Relaxed point defects in Bi2SeO5 (Aem2)

Each is one defect in a periodic cell, named by the atoms that it adds and removes. Nearby atoms may have rearranged, and its site needn't be the most stable one. Unless it was free, the lattice is the bulk crystal's, which may come from another functional.

Bi in place of one O atom (Bi25O59Se12, charge -3), loosely relaxed in r2SCAN+rVV10:
96
Lattice="-11.3243 0 0 0 8.1218 8.2126 0 8.1218 -8.2126" pbc="T T T"
O -0.04 8.152 -6.9
Bi -6.475 9.552 -6.286
Se -7.337 6.62 -5.969
Bi -9.988 9.52 -5.759
Se -3.671 9.483 -5.651
Bi -1.259 6.828 -5.622
O -8.857 7.2 -5.369
O -1.965 9.52 -5.233
O -6.467 6.023 -4.643
O 0.001 5.467 -4.423
O -4.323 10.349 -4.304
O -11.178 10.82 -4.286
O -11.246 8.12 -4.209
O -3.463 5.515 -4.104
O -8.842 4.835 -4.013
O -7.737 11.024 -3.676
O -2.183 12.265 -3.334
Bi -9.933 6.652 -3.081
Bi -7.202 4.095 -2.981
Se -4.093 6.731 -3.046
Bi -1.14 9.48 -2.943
Se -7.167 9.569 -2.944
Bi -1.288 4.039 -2.808
Bi -9.93 12.193 -2.773
Bi -4.174 12.153 -2.843
O -2.583 7.259 -2.46
O -8.639 8.965 -2.333
O -8.788 3.021 -2.187
O -4.825 2.358 -1.833
O -4.752 5.817 -1.767
O -11.305 5.399 -1.704
O -6.694 13.776 -1.684
O -0.16 2.613 -1.589
O -6.376 10.224 -1.575
O -11.215 10.781 -1.635
O -11.206 13.571 -1.563
O -7.997 5.654 -1.373
O -11.303 8.112 -1.437
O -3.405 13.752 -1.291
O -3.343 10.676 -1.193
O -2.349 4.004 -0.796
O -8.991 11.809 -0.718
Se -7.425 1.391 -0.483
Se -7.196 6.764 -0.318
Bi -1.378 1.405 -0.173
Bi -4.332 4.025 -0.198
Bi -1.172 6.689 -0.233
Se -4.062 9.428 -0.219
Bi -10.019 9.527 -0.232
Se -4.193 14.878 -0.227
Bi -9.913 3.83 -0.137
Bi -7.029 12.004 -0.106
Bi -1.345 12.168 -0.072
Bi -10.155 14.976 -0.146
O -9.241 1.415 -0.044
O -8.541 7.313 0.548
O -2.648 8.843 0.512
O -2.813 15.484 0.559
O -6.419 5.688 0.77
O -4.871 13.817 0.928
O -4.805 10.332 1.03
O -0.15 10.717 1.041
O -11.283 5.41 1.104
O -0.172 13.633 1.124
O -0.003 2.67 1.158
O -3.366 2.539 1.317
O -0.015 8.074 1.285
O -3.423 5.5 1.386
O -7.925 10.432 1.387
O -8.025 13.293 1.473
O -2.357 12.177 1.944
O -9.017 4.106 2.015
Bi -10.082 6.657 2.518
Se -4.038 6.68 2.479
Bi -7.022 4.265 2.621
Se -7.24 9.396 2.578
Bi -1.23 9.409 2.568
Bi -10.073 12.209 2.57
Bi -4.318 12.151 2.562
Bi -1.219 3.955 2.699
O -2.556 7.204 3.121
O -8.674 8.932 3.351
O -6.558 10.529 3.669
O -4.676 5.741 3.762
O -0.008 5.402 3.875
O -11.2 10.774 3.896
O -0.081 8.022 3.981
O -3.408 10.625 4.101
O -8.074 5.787 4.231
Se -4.123 9.485 5.19
Bi -1.275 6.634 5.265
Se -7.366 6.781 5.425
Bi -10.071 9.444 5.386
O -2.696 8.926 5.927
O -8.863 7.232 6.092
O -0.198 8.03 6.857

Bi in place of one O atom (Bi25O59Se12, charge +2, atomic moments summing to 0.8 μB), loosely relaxed in r2SCAN+rVV10:
96
Lattice="-11.3243 0 0 0 8.1218 8.2126 0 8.1218 -8.2126" pbc="T T T"
O -0.051 8.055 -6.877
Bi -7.292 9.773 -6.531
Bi -1.37 6.577 -5.703
Se -7.223 6.68 -5.731
Se -3.975 9.535 -5.694
Bi -10.288 9.349 -5.511
O -2.507 9.006 -5.039
O -8.59 7.278 -4.902
O -6.369 5.797 -4.555
O -4.597 10.597 -4.501
O -11.281 5.413 -4.369
O -7.523 10.693 -4.29
O -0.184 10.745 -4.31
O -0.078 8.033 -4.096
O -3.395 5.559 -3.999
O -9.004 4.428 -3.524
O -2.321 12.476 -3.496
Bi -7.014 4.175 -2.952
Bi -10.008 6.594 -2.968
Se -7.279 9.592 -2.964
Se -4.057 6.745 -2.937
Bi -4.278 12.257 -2.859
Bi -1.301 3.996 -2.791
Bi -1.313 9.362 -2.819
Bi -10.038 12.101 -2.725
O -8.901 9.444 -2.488
O -2.59 7.215 -2.199
O -4.771 2.483 -1.917
O -6.675 13.946 -1.88
O -6.586 10.603 -1.786
O -7.953 2.522 -1.712
O -4.826 5.803 -1.733
O -0.063 2.622 -1.575
O -0.027 5.388 -1.626
O -11.303 10.748 -1.58
O -0.02 13.487 -1.63
O -3.431 10.689 -1.452
O -0.037 8.076 -1.37
O -3.433 13.748 -1.305
O -7.897 5.58 -1.249
Se -7.057 1.138 -1.111
O -2.278 4.205 -0.734
O -9.088 12.337 -0.704
Se -7.253 6.853 -0.288
Se -4.077 9.57 -0.279
Bi -10.063 14.722 -0.263
Bi -4.256 4.09 -0.222
Bi -1.234 6.633 -0.178
Bi -10.112 9.453 -0.169
Se -4.143 14.913 -0.241
O -8.39 0.516 -0.098
Bi -1.255 1.284 -0.146
Bi -10.001 3.96 -0.127
Bi -7.086 12.225 -0.148
Bi -1.337 12.12 -0.031
O -2.589 9.09 0.381
O -8.685 7.337 0.47
O -2.704 15.435 0.502
O -4.748 10.61 0.895
O -4.888 13.934 0.942
O -6.4 6.039 0.969
O -11.096 5.387 1.132
O -0.106 10.743 1.145
O -0.073 13.52 1.105
O -11.183 2.612 1.153
O -3.37 2.5 1.323
O -0.016 8.091 1.343
O -7.926 10.624 1.26
O -3.48 5.557 1.428
O -8.279 3.58 1.502
O -7.998 13.603 1.523
O -2.301 12.402 2.019
Se -4.034 6.861 2.414
Se -7.263 9.568 2.462
Bi -6.575 4.508 2.589
Bi -10.083 6.812 2.606
Bi -1.278 9.451 2.577
Bi -4.299 12.239 2.573
Bi -1.313 4.059 2.695
Bi -10.028 12.12 2.7
O -2.542 7.248 3.126
O -8.747 9.11 3.167
O -6.586 10.658 3.59
O -4.856 6.019 3.676
O -0.052 5.432 3.836
O -7.908 5.53 3.919
O -11.247 10.742 3.918
O -0.055 8.082 4.033
O -3.372 10.654 4.015
Se -7.412 6.755 5.13
Se -4.051 9.544 5.151
Bi -1.362 6.607 5.255
Bi -10.129 9.364 5.332
O -9.026 6.941 5.647
O -2.608 9.056 5.895
O -0.05 8.047 6.804

Bi in place of one O atom (Bi25O59Se12, charge +4, atomic moments summing to 0.7 μB), loosely relaxed in r2SCAN+rVV10:
96
Lattice="-11.3243 0 0 0 8.1218 8.2126 0 8.1218 -8.2126" pbc="T T T"
O -0.101 8.069 -6.9
Bi -7.245 9.706 -6.055
Se -3.968 9.478 -5.851
Se -6.984 6.652 -5.824
Bi -1.398 6.565 -5.719
Bi -10.374 9.385 -5.578
O -8.166 7.699 -5.075
O -2.559 9.065 -5.031
O -4.851 10.516 -4.79
O -6.348 5.792 -4.504
O -11.289 5.439 -4.386
O -0.187 10.744 -4.345
O -0.071 8.069 -4.143
O -7.609 10.646 -4.086
O -3.379 5.57 -4.033
O -9.013 4.41 -3.533
O -2.353 12.403 -3.53
Bi -7.027 4.191 -2.992
Bi -10.044 6.632 -2.962
Se -4.037 6.755 -2.97
Bi -4.303 12.214 -2.894
Bi -1.298 4.026 -2.828
Bi -1.312 9.378 -2.825
Se -7.263 9.513 -2.774
Bi -10.059 12.117 -2.715
O -8.865 9.284 -2.312
O -2.567 7.21 -2.228
O -6.64 13.914 -1.91
O -4.773 2.434 -1.847
O -4.83 5.807 -1.78
O -7.931 2.396 -1.656
O -0.067 2.654 -1.574
O -11.288 5.39 -1.632
O -6.587 10.579 -1.648
O -11.303 10.745 -1.585
O -0.024 13.5 -1.629
O -3.466 10.649 -1.507
O -0.003 8.047 -1.418
O -3.479 13.69 -1.389
O -7.924 5.572 -1.259
Se -7.073 1.132 -0.926
O -2.269 4.267 -0.769
O -9.098 12.4 -0.695
Bi -4.243 4.141 -0.272
Se -7.308 6.869 -0.32
Se -4.073 9.544 -0.293
Bi -10.091 14.714 -0.258
Se -4.14 14.846 -0.281
Bi -1.299 1.273 -0.203
Bi -1.247 6.639 -0.198
Bi -10.037 3.955 -0.14
Bi -10.124 9.437 -0.145
Bi -7.104 12.232 -0.109
Bi -1.358 12.108 -0.031
O -8.242 0.581 0.22
O -2.552 9.096 0.325
O -8.739 7.33 0.444
O -2.668 15.343 0.414
O -4.71 10.585 0.896
O -4.835 13.832 0.904
O -6.43 6.095 0.958
O -11.246 2.628 1.135
O -11.118 5.377 1.119
O -0.124 10.754 1.149
O -0.086 13.529 1.087
O -3.347 2.485 1.223
O -0.054 8.088 1.331
O -7.962 10.646 1.276
O -3.492 5.582 1.414
O -8.148 3.439 1.574
O -8.005 13.652 1.612
O -2.27 12.372 2.044
Se -4.023 6.899 2.397
Se -7.285 9.577 2.464
Bi -6.561 4.653 2.568
Bi -10.117 6.813 2.591
Bi -1.321 9.462 2.552
Bi -4.27 12.189 2.581
Bi -1.341 4.074 2.67
Bi -10.051 12.112 2.684
O -2.528 7.252 3.114
O -8.767 9.108 3.161
O -6.606 10.66 3.601
O -4.863 6.068 3.659
O -0.069 5.426 3.839
O -7.91 5.617 3.9
O -11.28 10.751 3.907
O -0.078 8.088 4.023
O -3.362 10.669 4.089
Se -7.37 6.776 5.148
Bi -1.378 6.617 5.246
Se -4.067 9.529 5.181
Bi -10.161 9.374 5.294
O -8.955 7.024 5.709
O -2.628 8.995 5.902
O -0.052 8.05 6.77

Bi in place of one O atom (Bi25O59Se12, charge -2, atomic moments summing to 0.7 μB), loosely relaxed in r2SCAN+rVV10:
96
Lattice="-11.3243 0 0 0 8.1218 8.2126 0 8.1218 -8.2126" pbc="T T T"
O -0.05 8.074 -6.903
Se -7.211 6.677 -5.812
Bi -1.317 6.682 -5.675
Bi -10.09 9.43 -5.708
Se -3.709 9.437 -5.663
O -2.067 9.378 -5.188
O -8.657 7.311 -5.109
O -6.367 5.901 -4.564
O -11.276 5.481 -4.418
O -4.49 10.292 -4.393
O -11.21 10.806 -4.323
O -11.21 8.137 -4.206
O -3.451 5.558 -4.047
O -8.833 4.78 -3.92
O -7.848 10.968 -3.823
O -2.196 12.096 -3.391
Bi -9.894 6.667 -3.06
Se -4.072 6.769 -2.985
Se -7.225 9.597 -2.981
Bi -7.182 4.06 -2.877
Bi -1.144 9.482 -2.926
Bi -4.196 12.078 -2.901
Bi -1.238 4.038 -2.809
Bi -9.987 12.25 -2.737
O -2.562 7.278 -2.392
O -8.671 9.015 -2.303
O -6.682 13.597 -2.123
O -8.697 2.967 -1.969
O -4.83 2.443 -1.872
O -4.734 5.852 -1.707
O -6.426 10.338 -1.66
O -0.118 2.591 -1.584
O -11.245 5.353 -1.638
O -11.213 10.785 -1.621
O -0.044 13.512 -1.578
O -11.269 8.121 -1.417
O -3.368 10.573 -1.335
O -3.428 13.654 -1.289
O -8.012 5.646 -1.243
O -2.29 3.921 -0.785
O -9.033 11.959 -0.695
Se -7.611 0.603 -0.597
O -9.357 0.963 -0.28
Se -4.179 14.851 -0.283
Bi -1.378 1.402 -0.182
Bi -4.268 4.076 -0.227
Se -7.212 6.793 -0.233
Bi -1.166 6.756 -0.201
Bi -10.024 9.549 -0.2
Se -4.079 9.456 -0.217
Bi -7.04 12.107 -0.166
Bi -10.192 14.912 -0.211
Bi -9.967 3.966 -0.105
Bi -1.359 12.144 -0.06
O -2.639 8.919 0.504
O -2.795 15.446 0.51
O -8.552 7.382 0.618
O -6.407 5.76 0.889
O -4.93 13.88 0.906
O -4.756 10.499 0.958
O -11.256 5.458 1.105
O -0.122 10.749 1.1
O -0.154 13.579 1.111
O -11.307 2.649 1.154
O -3.33 5.593 1.267
O -0.032 8.101 1.303
O -7.846 10.585 1.339
Bi -6.463 1.632 1.424
O -3.412 2.551 1.378
O -7.945 13.511 1.48
O -2.355 12.427 1.987
O -9.026 4.463 2.091
Se -4.02 6.689 2.411
Bi -10.047 6.679 2.548
Bi -1.221 9.418 2.615
Se -7.266 9.504 2.557
Bi -10.019 12.188 2.602
Bi -4.328 12.239 2.588
Bi -1.238 3.984 2.718
Bi -7.041 4.37 2.662
O -2.566 7.26 3.08
O -8.772 9.164 3.238
O -4.581 5.625 3.621
O -7.491 6.349 3.654
O -6.564 10.58 3.694
O -0.056 5.436 3.871
O -11.155 10.821 3.952
O -0.135 8.099 4.051
O -3.394 10.675 4.076
Se -4.132 9.549 5.168
Bi -1.34 6.698 5.253
Se -7.375 6.814 5.295
Bi -10.031 9.459 5.45
O -9.042 6.651 5.666
O -2.714 8.977 5.919
O -0.263 7.99 6.816

Bi in place of one Se atom (Bi25O60Se11, charge +1), loosely relaxed in r2SCAN+rVV10:
96
Lattice="-11.3243 0 0 0 8.1218 8.2126 0 8.1218 -8.2126" pbc="T T T"
O -11.311 8.164 -6.912
Se -4.079 9.501 -5.793
Bi -1.194 6.769 -5.699
Bi -9.984 9.681 -5.694
Se -7.293 6.684 -5.626
O -2.615 8.993 -5.084
O -8.568 7.349 -4.655
O -6.516 5.595 -4.564
O -4.886 10.326 -4.498
O -10.953 5.608 -4.358
O -0.082 10.847 -4.425
O -7.94 10.641 -4.222
O -3.352 5.633 -4.075
O -11.321 8.209 -4.141
O -8.971 3.658 -3.597
O -2.326 11.914 -3.511
Bi -6.96 9.184 -3.113
Se -4.085 6.773 -3.007
Bi -1.391 9.695 -2.993
Bi -7.05 3.972 -2.919
Bi -10.132 7.013 -2.885
Bi -4.316 12.112 -2.877
Bi -1.259 4.134 -2.811
Bi -9.991 12.212 -2.8
O -8.927 8.703 -2.279
O -2.685 7.338 -2.239
O -8.293 5.899 -1.937
O -6.561 13.734 -1.861
O -4.791 2.397 -1.799
O -4.857 5.789 -1.837
O -11.286 5.607 -1.709
O -11.277 10.816 -1.685
O -0.059 2.741 -1.636
O -6.345 10.507 -1.608
O -11.178 13.629 -1.633
O -0.036 8.161 -1.417
O -3.436 13.646 -1.368
O -7.942 2.53 -1.283
O -3.355 10.63 -1.337
O -2.281 4.189 -0.827
O -8.997 11.854 -0.805
Se -7.498 6.681 -0.517
Bi -10.032 9.591 -0.281
Se -4.026 14.839 -0.261
Se -7.225 1.346 -0.24
Bi -1.243 1.4 -0.2
Bi -4.282 4.132 -0.239
Bi -1.297 6.812 -0.181
Se -4.076 9.506 -0.229
Bi -6.997 12.042 -0.234
Bi -10.034 14.966 -0.186
Bi -9.999 4.126 -0.027
Bi -1.3 12.252 -0.02
O -6.925 5.315 0.279
O -8.908 7.085 0.32
O -2.507 15.275 0.405
O -8.668 0.819 0.505
O -2.616 8.954 0.468
O -6.49 2.281 0.983
O -4.71 10.533 0.981
O -4.764 13.92 0.971
O -11.256 2.704 1.066
O -11.279 5.473 1.107
O -0.103 10.786 1.068
O -0.009 13.604 1.12
O -3.451 5.714 1.287
O -0.06 8.126 1.341
O -3.448 2.658 1.459
O -7.879 10.638 1.459
O -8.143 13.778 1.537
O -9.098 3.852 1.994
O -2.236 12.323 2.018
Se -4.084 6.751 2.518
Se -7.18 9.492 2.535
Bi -1.284 9.524 2.532
Bi -7.1 3.931 2.58
Bi -10.133 6.799 2.568
Bi -9.941 12.153 2.625
Bi -4.232 12.25 2.577
Bi -1.347 4.115 2.666
O -2.604 7.237 3.198
O -8.622 8.937 3.25
O -4.723 5.652 3.655
O -6.429 10.469 3.737
O -0.136 5.508 3.849
O -11.267 10.825 3.813
O -7.961 5.58 4.06
O -0.006 8.172 4.054
O -3.307 10.773 4.197
Se -7.234 6.676 5.186
Bi -9.986 9.637 5.23
Se -4.034 9.568 5.204
Bi -1.221 6.835 5.324
O -8.65 7.246 5.931
O -2.606 9.014 5.946
O -11.321 8.172 6.807

Bi in place of one Se atom (Bi25O60Se11, charge -1), loosely relaxed in r2SCAN+rVV10:
96
Lattice="-11.3243 0 0 0 8.1218 8.2126 0 8.1218 -8.2126" pbc="T T T"
O -11.309 8.102 -6.904
Se -4.119 9.468 -5.769
Se -7.229 6.719 -5.728
Bi -1.257 6.675 -5.704
Bi -10.061 9.48 -5.644
O -2.666 8.953 -5.06
O -8.476 7.453 -4.831
O -6.519 5.671 -4.561
O -4.871 10.385 -4.519
O -11.172 5.468 -4.425
O -0.083 10.777 -4.411
O -7.989 10.739 -4.338
O -0.039 8.134 -4.175
O -3.392 5.616 -4.091
O -8.994 3.773 -3.547
O -2.315 11.969 -3.527
Bi -7.078 9.291 -3.134
Se -4.113 6.749 -3.008
Bi -1.339 9.576 -2.971
Bi -7.021 3.981 -2.945
Bi -10.095 6.919 -2.871
Bi -4.307 12.127 -2.901
Bi -1.303 4.076 -2.793
Bi -9.956 12.113 -2.814
O -2.699 7.316 -2.273
O -9.015 9.039 -2.349
O -4.814 2.34 -1.819
O -4.815 5.742 -1.817
O -6.514 13.835 -1.788
O -0.074 2.667 -1.669
O -6.306 10.642 -1.69
O -11.297 10.807 -1.669
O -11.127 13.608 -1.686
O -0.119 5.499 -1.64
O -7.904 2.493 -1.358
O -7.915 5.551 -1.445
O -0.089 8.151 -1.414
O -3.431 13.653 -1.38
O -3.357 10.642 -1.341
O -2.324 3.986 -0.782
O -8.987 11.883 -0.806
Se -7.261 6.748 -0.369
Se -4.117 9.524 -0.262
Bi -10 9.553 -0.326
Se -4.058 14.85 -0.298
Se -7.225 1.372 -0.234
Bi -1.246 1.405 -0.216
Bi -4.308 4.056 -0.197
Bi -1.299 6.779 -0.184
Bi -6.992 12.06 -0.214
Bi -10.037 14.923 -0.201
Bi -10.01 4.106 -0.088
Bi -1.304 12.197 -0.057
O -8.741 7.22 0.349
O -2.568 15.341 0.373
O -8.679 0.86 0.485
O -2.706 8.952 0.489
O -6.479 5.839 0.825
O -6.549 2.409 0.944
O -4.784 10.557 0.933
O -4.779 13.921 0.943
O -11.185 2.661 1.081
O -11.275 5.458 1.055
O -0.135 10.769 1.08
O -0.039 13.586 1.051
O -0.047 8.066 1.321
O -3.463 2.55 1.403
O -3.429 5.556 1.367
O -7.863 10.572 1.375
O -8.122 13.771 1.52
O -9.014 4.377 1.901
O -2.289 12.351 1.967
Bi -10.023 6.667 2.471
Se -4.072 6.715 2.481
Se -7.18 9.438 2.477
Bi -1.243 9.436 2.532
Bi -7.065 4.096 2.576
Bi -4.272 12.235 2.551
Bi -1.328 4.058 2.678
Bi -10.004 12.151 2.651
O -2.591 7.19 3.175
O -8.626 8.929 3.216
O -4.774 5.728 3.685
O -6.437 10.432 3.656
O -0.089 5.453 3.801
O -11.253 10.759 3.809
O -11.302 8.127 4.065
O -3.386 10.714 4.128
O -7.942 5.618 4.168
Se -7.19 6.745 5.239
Se -4.051 9.519 5.183
Bi -9.989 9.579 5.221
Bi -1.182 6.773 5.281
O -2.594 9.017 5.911
O -8.581 7.345 5.993
O -11.319 8.138 6.808

Se in place of one O atom (Bi24O59Se13, charge +2), loosely relaxed in r2SCAN+rVV10:
96
Lattice="-11.3243 0 0 0 8.1218 8.2126 0 8.1218 -8.2126" pbc="T T T"
Se 0.001 8.124 -6.089
Bi -1.824 6.147 -5.773
Bi -9.502 10.095 -5.775
Se -7.168 6.796 -5.725
Se -4.156 9.45 -5.725
O -8.457 7.439 -4.841
O -2.871 8.803 -4.838
O -6.41 5.722 -4.618
O -4.913 10.528 -4.62
O -0.084 5.409 -4.422
O -11.235 10.839 -4.424
O -11.318 8.125 -4.26
O -3.545 5.368 -4.023
O -7.785 10.87 -4.031
O -9.05 4.396 -3.547
O -2.27 11.85 -3.545
Bi -10.026 6.656 -3.076
Bi -1.291 9.589 -3.073
Se -7.24 9.609 -2.953
Bi -7.055 4.181 -2.945
Se -4.078 6.636 -2.948
Bi -4.266 12.064 -2.945
Bi -1.309 4.018 -2.833
Bi -10.014 12.23 -2.833
O -2.555 7.079 -2.344
O -8.756 9.156 -2.342
O -4.783 2.417 -1.835
O -6.543 13.835 -1.828
O -0.013 2.693 -1.654
O -0.086 5.434 -1.674
O -4.76 5.696 -1.689
O -6.561 10.558 -1.699
O -11.235 10.812 -1.677
O -11.311 13.551 -1.651
O -7.901 5.78 -1.461
O 0.001 8.124 -1.472
O -3.419 10.461 -1.466
O -7.947 2.637 -1.408
O -3.377 13.607 -1.405
O -2.237 3.796 -0.699
O -9.087 12.447 -0.697
Se -7.198 1.49 -0.346
Se -7.22 6.852 -0.285
Se -4.106 9.394 -0.289
Se -4.121 14.755 -0.341
Bi -1.339 1.629 -0.23
Bi -9.985 4.202 -0.21
Bi -1.245 6.797 -0.239
Bi -10.077 9.449 -0.24
Bi -1.338 12.043 -0.21
Bi -9.985 14.615 -0.228
Bi -4.249 4 -0.125
Bi -7.074 12.246 -0.124
O -8.618 0.927 0.416
O -2.697 15.313 0.418
O -8.685 7.306 0.459
O -2.645 8.934 0.46
O -6.48 2.473 0.856
O -6.502 5.806 0.864
O -4.823 10.445 0.857
O -4.84 13.777 0.864
O -11.072 2.751 1.007
O -0.253 13.495 1.009
O -11.198 5.505 1.075
O -0.124 10.74 1.073
O -11.321 8.123 1.325
O -3.321 2.448 1.448
O -3.317 5.56 1.364
O -8.005 10.681 1.366
O -8.001 13.793 1.451
O -8.891 4.103 1.943
O -2.432 12.137 1.942
Bi -6.852 4.229 2.538
Se -3.998 6.711 2.466
Bi -10.053 6.763 2.543
Se -7.317 9.533 2.467
Bi -1.268 9.482 2.543
Bi -4.471 12.013 2.539
Bi -1.242 4.082 2.652
Bi -10.08 12.165 2.651
O -2.547 7.22 3.189
O -8.762 9.015 3.194
O -4.698 5.694 3.657
O -6.618 10.551 3.657
O -0.098 5.486 3.872
O -11.222 10.759 3.869
O -7.815 5.7 3.999
O -3.503 10.542 3.997
O 0 8.123 4.09
Se -7.249 6.756 5.242
Se -4.08 9.489 5.238
Bi -1.265 6.835 5.357
Bi -10.058 9.409 5.357
O -8.801 7.102 5.902
O -2.534 9.135 5.906
O 0.001 8.122 6.888

Se in place of one O atom (Bi24O59Se13, charge +4), loosely relaxed in r2SCAN+rVV10:
96
Lattice="-11.3243 0 0 0 8.1218 8.2126 0 8.1218 -8.2126" pbc="T T T"
Se -4.652 9.381 -5.939
Bi -1.607 6.259 -5.727
Se -7.165 6.795 -5.653
Se -1.682 9.302 -5.749
Bi -9.681 9.839 -5.629
O -3.258 8.534 -5.09
O -8.557 7.338 -4.842
O -5.006 10.52 -4.755
O -0.573 8.363 -4.718
O -6.4 5.744 -4.53
O -0.016 5.486 -4.385
O -11.106 10.913 -4.242
O -3.386 5.569 -4.096
O -7.89 10.613 -4.132
O -9.062 4.468 -3.47
O -2.187 11.978 -3.391
Bi -9.897 6.521 -2.955
Bi -7.038 4.188 -2.891
Se -4.053 6.711 -2.948
Se -7.257 9.532 -2.9
Bi -4.226 12.11 -2.905
Bi -1.275 4.081 -2.822
Bi -1.226 9.709 -2.78
Bi -9.922 12.282 -2.819
O -8.755 9.06 -2.265
O -2.591 7.184 -2.234
O -4.85 2.316 -1.914
O -6.465 13.857 -1.87
O -4.762 5.637 -1.81
O -6.635 10.638 -1.763
O -0.002 2.712 -1.658
O -0.007 5.432 -1.586
O -11.2 10.907 -1.551
O -11.226 13.594 -1.578
O -8.025 5.815 -1.468
O -3.425 13.592 -1.45
O -0.049 8.227 -1.421
O -3.259 10.526 -1.362
O -7.954 2.654 -1.314
O -2.298 3.727 -0.781
O -9.005 12.575 -0.633
Bi -1.425 1.506 -0.477
Se -4.027 14.816 -0.369
Se -7.245 1.434 -0.316
Bi -4.309 3.96 -0.252
Se -7.264 6.814 -0.25
Bi -9.836 14.685 -0.266
Bi -1.206 6.801 -0.182
Bi -10.04 9.469 -0.163
Se -4.02 9.456 -0.216
Bi -10.062 4.009 -0.051
Bi -1.227 12.221 -0.143
Bi -6.994 12.297 -0.105
O -2.49 15.214 0.243
O -8.65 0.902 0.482
O -8.691 7.367 0.487
O -2.599 8.892 0.53
O -6.673 5.643 0.834
O -6.47 2.372 0.91
O -4.686 10.543 0.918
O -4.754 13.919 0.888
O -11.232 2.496 1.107
O -0.083 10.825 1.149
O -0.012 13.631 1.124
O -3.648 2.115 1.186
O -11.173 5.454 1.179
O -3.384 5.406 1.29
O -11.282 8.145 1.323
O -7.946 10.725 1.316
O -7.914 13.803 1.467
O -8.983 3.741 2.036
O -2.3 12.322 2.025
Se -3.911 6.575 2.448
Se -7.281 9.613 2.464
Bi -6.942 4.073 2.569
Bi -10.003 6.827 2.567
Bi -1.225 9.506 2.568
Bi -10.043 12.193 2.636
Bi -4.363 12.18 2.551
Bi -1.19 4.164 2.81
O -2.355 6.906 3.065
O -8.762 9.096 3.127
O -4.644 5.604 3.659
O -6.651 10.665 3.664
O -11.229 10.818 3.891
O -11.244 5.498 3.99
O -7.867 5.6 4.041
O -11.287 8.148 4.046
O -3.433 10.707 4.028
Se -4.119 9.519 5.076
Se -7.205 6.727 5.181
Bi -10.029 9.454 5.316
Bi -1.2 6.813 5.354
O -2.613 9.012 5.748
O -8.71 7.166 5.897
O -11.278 8.155 6.776

Se in place of one O atom (Bi24O59Se13, charge +6), loosely relaxed in r2SCAN+rVV10:
96
Lattice="-11.3243 0 0 0 8.1218 8.2126 0 8.1218 -8.2126" pbc="T T T"
Se -0.862 9.412 -5.817
Bi -1.646 6.335 -5.693
Se -7.067 6.698 -5.726
Bi -9.107 9.632 -5.668
Se -4.21 9.614 -5.599
O -11.314 8.256 -4.915
O -8.354 7.4 -4.84
O -0.578 10.699 -4.695
O -6.386 5.624 -4.567
O -2.993 8.904 -4.623
O -4.873 10.79 -4.542
O -0.045 5.469 -4.378
O -3.414 5.603 -4.129
O -7.643 10.583 -4.141
O -9.081 4.426 -3.503
O -2.339 12.443 -3.428
Bi -9.913 6.491 -3.011
Se -4.101 6.698 -2.954
Bi -7.077 4.093 -2.926
Bi -1.268 4.049 -2.839
Se -7.139 9.518 -2.83
Bi -10.037 12.147 -2.774
Bi -4.337 12.302 -2.827
Bi -1.503 9.389 -2.629
O -8.699 9.135 -2.283
O -2.611 7.154 -2.226
O -4.821 2.346 -1.897
O -4.784 5.59 -1.849
O -6.533 13.966 -1.791
O -6.546 10.647 -1.709
O -0.036 10.782 -1.66
O -0.055 2.651 -1.625
O -11.257 5.372 -1.617
O -3.354 10.507 -1.606
O -11.275 13.523 -1.624
O -0.048 8.082 -1.457
O -7.969 2.528 -1.289
O -3.353 13.753 -1.26
O -8.241 5.588 -1.245
O -9.052 12.538 -0.8
O -2.268 3.789 -0.75
Bi -1.556 1.471 -0.566
Se -7.043 1.425 -0.328
Se -7.363 6.771 -0.268
Se -4.017 9.498 -0.306
Bi -9.942 14.69 -0.316
Bi -4.28 3.991 -0.211
Bi -1.173 6.666 -0.183
Bi -10.074 9.428 -0.212
Se -4.136 14.906 -0.229
Bi -9.927 4.017 -0.141
Bi -1.315 12.166 -0.1
Bi -7.051 12.303 -0.128
O -2.48 9.034 0.27
O -8.704 7.452 0.518
O -2.733 15.504 0.542
O -8.315 0.714 0.625
O -6.293 2.419 0.832
O -4.586 10.651 0.791
O -6.661 5.797 0.923
O -4.862 13.891 0.945
O -11.111 5.356 1.127
O -0.092 10.796 1.139
O -0.117 13.658 1.069
O -11.042 1.822 1.166
O -3.599 5.684 1.189
O -11.298 8.069 1.294
O -8.03 10.72 1.315
O -7.991 13.751 1.479
O -3.29 2.533 1.564
O -8.83 3.632 1.906
O -2.321 12.431 2.02
Se -4.069 6.775 2.431
Se -7.353 9.602 2.454
Bi -4.379 12.204 2.549
Bi -6.842 4.143 2.561
Bi -10.034 6.753 2.585
Bi -1.229 9.437 2.55
Bi -10.089 12.163 2.618
Bi -1.633 4.483 2.752
O -2.456 6.943 3.038
O -8.816 9.077 3.138
O -4.821 5.783 3.599
O -6.688 10.639 3.663
O -0.032 5.415 3.909
O -11.274 10.777 3.885
O -0.006 8.087 4.013
O -3.423 10.697 4.025
O -7.928 5.418 4.148
Se -4.139 9.54 5.072
Se -7.31 6.686 5.168
Bi -1.301 6.705 5.331
Bi -10.091 9.377 5.308
O -2.629 8.997 5.745
O -8.841 7.127 5.83
O -0.058 8.086 6.798
